Relaxed crystal structures

Na2Cu2F7 (C2/c), relaxed in r2SCAN:
{"group": "I2/a", "cell": {"a": 10.131, "b": 7.28, "c": 7.197, "beta": 91.1}, "sites": [["Cu", "4d", 0.25, 0.25, 0.75], ["Cu", "4a", 0, 0, 0], ["Na", "4c", 0.75, 0.25, 0.25], ["Na", "4b", 0, 0.5, 0], ["F", "4e", 0.25, 0.3359, 0], ["F", "8f", 0.0924, 0.7734, 0.0007], ["F", "8f", 0.1162, 0.0655, 0.7899], ["F", "8f", 0.1212, 0.068, 0.2052]]}

NaCu2F6 (Imma), relaxed in r2SCAN:
{"group": "Imma", "cell": {"a": 7.196, "b": 7.339, "c": 9.77}, "sites": [["Na", "4a", 0, 0, 0], ["Cu", "4b", 0, 0, 0.5], ["Cu", "4c", 0.25, 0.25, 0.25], ["F", "4e", 0, 0.25, 0.1545], ["F", "4e", 0, 0.25, 0.5656], ["F", "16j", 0.1948, 0.0602, 0.3765]]}

NaCu2F6 (P41), relaxed in r2SCAN:
{"group": "P4_1", "cell": {"a": 7.101, "c": 10.226}, "sites": [["Na", "4a", 0.0039, 0.2774, 0], ["Cu", "4a", 0.0142, 0.7614, 0.004], ["Cu", "4a", 0.2493, 0.5095, 0.2531], ["F", "4a", 0.0187, 0.0336, 0.3891], ["F", "4a", 0.0566, 0.4425, 0.3767], ["F", "4a", 0.0617, 0.5623, 0.122], ["F", "4a", 0.2274, 0.7573, 0.3198], ["F", "4a", 0.243, 0.2629, 0.1797], ["F", "4a", 0.4294, 0.4488, 0.3797]]}

CuMnF6 (P2/c), relaxed in r2SCAN:
{"group": "P2/c", "cell": {"a": 5.341, "b": 4.976, "c": 7.016, "beta": 94.92}, "sites": [["Cu", "2a", 0, 0, 0], ["Mn", "2b", 0.5, 0.5, 0], ["F", "2e", 0, 0.8823, 0.25], ["F", "2f", 0.5, 0.6331, 0.25], ["F", "4g", 0.3342, 0.2046, 0.065], ["F", "4g", 0.2054, 0.6666, 0.9386]]}

Li2Cu2F7 (Cc), relaxed in r2SCAN:
{"group": "Ia", "cell": {"a": 10.273, "b": 6.755, "c": 7.308, "beta": 91.85}, "sites": [["Cu", "4a", 0.25, 0.2496, 0.75], ["Cu", "4a", 0.0002, 0.0021, 0.0019], ["Li", "4a", 0.7539, 0.1852, 0.1219], ["Li", "4a", -0.0013, 0.5038, 0.0794], ["F", "4a", 0.2514, 0.3373, -0.0009], ["F", "4a", 0.0781, 0.7467, 0.013], ["F", "4a", 0.9213, 0.2573, 0.0093], ["F", "4a", 0.1163, 0.0558, 0.7902], ["F", "4a", 0.8727, 0.952, 0.193], ["F", "4a", 0.128, 0.0518, 0.1953], ["F", "4a", 0.8801, 0.9418, 0.7951]]}
